Relaxed structures from a DFT study of gaseous BBr3(PMe3); name: tribromo(trimethylphosphine)boron

They can include metastable forms and fragments. An ion may have rearranged or come apart. Learned potentials proposed many of the starting structures.

The neutral form of BBr3(PMe3) (1 B, 3 Br, 3 C, 9 H and 1 P atoms, singlet), relaxed in ωB97X-D3(BJ):
17
pbc="F F F"
B -0.945 1.499 -0.712
Br 0.259 2.312 -2.08
Br -2.624 0.769 -1.505
Br -1.29 2.718 0.829
C -0.954 -0.869 1.267
P 0.011 -0.018 0.009
C 0.403 -1.219 -1.273
C 1.564 0.482 0.77
H -0.398 -1.729 1.666
H -1.182 -0.161 2.075
H -1.898 -1.207 0.817
H -0.534 -1.56 -1.735
H 1.016 -0.727 -2.041
H 0.947 -2.075 -0.849
H 2.183 0.982 0.012
H 1.347 1.196 1.576
H 2.096 -0.391 1.174

The cation of BBr3(PMe3) (1 B, 3 Br, 3 C, 9 H and 1 P atoms, charge +1, doublet), relaxed in ωB97X-D3(BJ):
17
pbc="F F F"
B -0.917 1.503 -0.564
Br -0.061 2.272 -2.24
Br -2.467 0.985 -1.776
Br -1.302 2.735 0.859
C -0.95 -0.89 1.298
P 0.041 -0.058 0.055
C 0.396 -1.214 -1.273
C 1.59 0.47 0.792
H -0.406 -1.765 1.682
H -1.161 -0.195 2.123
H -1.9 -1.221 0.854
H -0.542 -1.563 -1.727
H 1.009 -0.724 -2.042
H 0.945 -2.077 -0.869
H 2.209 0.973 0.034
H 1.383 1.172 1.612
H 2.133 -0.403 1.182

The anion of BBr3(PMe3) (1 B, 3 Br, 3 C, 9 H and 1 P atoms, charge -1, doublet), relaxed in ωB97X-D3(BJ):
17
pbc="F F F"
B -1.756 1.373 -0.218
Br 3.006 -2.065 0.147
Br -3.341 0.535 -1.028
Br -2.05 2.561 1.324
C -0.436 -1.071 1.159
P -0.263 0.245 -0.067
C 0.091 -0.581 -1.625
C 1.207 1.167 0.406
H 0.49 -1.671 1.164
H -0.611 -0.616 2.145
H -1.302 -1.693 0.891
H -0.781 -1.183 -1.917
H 0.281 0.174 -2.4
H 0.979 -1.22 -1.476
H 1.406 1.942 -0.348
H 1.03 1.648 1.378
H 2.049 0.455 0.466

The neutral form of BBr2(PMe3) (1 B, 2 Br, 3 C, 9 H and 1 P atoms, doublet), relaxed in ωB97X-D3(BJ):
16
pbc="F F F"
B -1.733 -0.036 -1.011
Br -2.955 1.42 -0.587
Br -2.416 -1.816 -1.409
C -0.16 -0.419 1.649
P -0.109 0.01 -0.117
C 1.079 -1.14 -0.839
C 0.629 1.656 -0.169
H -0.842 0.277 2.158
H 0.837 -0.367 2.111
H -0.563 -1.437 1.75
H 1.25 -0.87 -1.89
H 0.653 -2.152 -0.805
H 2.028 -1.116 -0.285
H 1.575 1.676 0.391
H -0.079 2.373 0.27
H 0.806 1.94 -1.216

The cation of BBr2(PMe3) (1 B, 2 Br, 3 C, 9 H and 1 P atoms, charge +1, singlet), relaxed in ωB97X-D3(BJ):
16
pbc="F F F"
B -1.815 -0.072 -0.807
Br -3.071 1.074 -0.031
Br -2.148 -1.214 -2.241
C -0.165 -0.374 1.724
P -0.036 -0.021 -0.032
C 1.052 -1.216 -0.806
C 0.629 1.632 -0.256
H -0.828 0.363 2.199
H 0.834 -0.318 2.181
H -0.578 -1.382 1.873
H 1.135 -1 -1.881
H 0.644 -2.228 -0.677
H 2.048 -1.159 -0.343
H 1.626 1.69 0.205
H -0.039 2.365 0.22
H 0.711 1.859 -1.329

The anion of BBr2(PMe3) (1 B, 2 Br, 3 C, 9 H and 1 P atoms, charge -1, singlet), relaxed in ωB97X-D3(BJ):
16
pbc="F F F"
B -1.316 -1.38 -0.92
Br -0.21 -3.151 -0.832
Br -2.855 -1.51 0.489
C -0.951 1.504 -0.066
P -0.167 -0.132 -0.169
C 1.312 0.101 -1.2
C 0.587 -0.278 1.515
H -0.252 2.258 0.33
H -1.825 1.418 0.596
H -1.3 1.79 -1.067
H 1.844 -0.86 -1.247
H 1.973 0.876 -0.782
H 0.993 0.372 -2.215
H 1.158 -1.218 1.544
H 1.244 0.566 1.783
H -0.235 -0.356 2.243
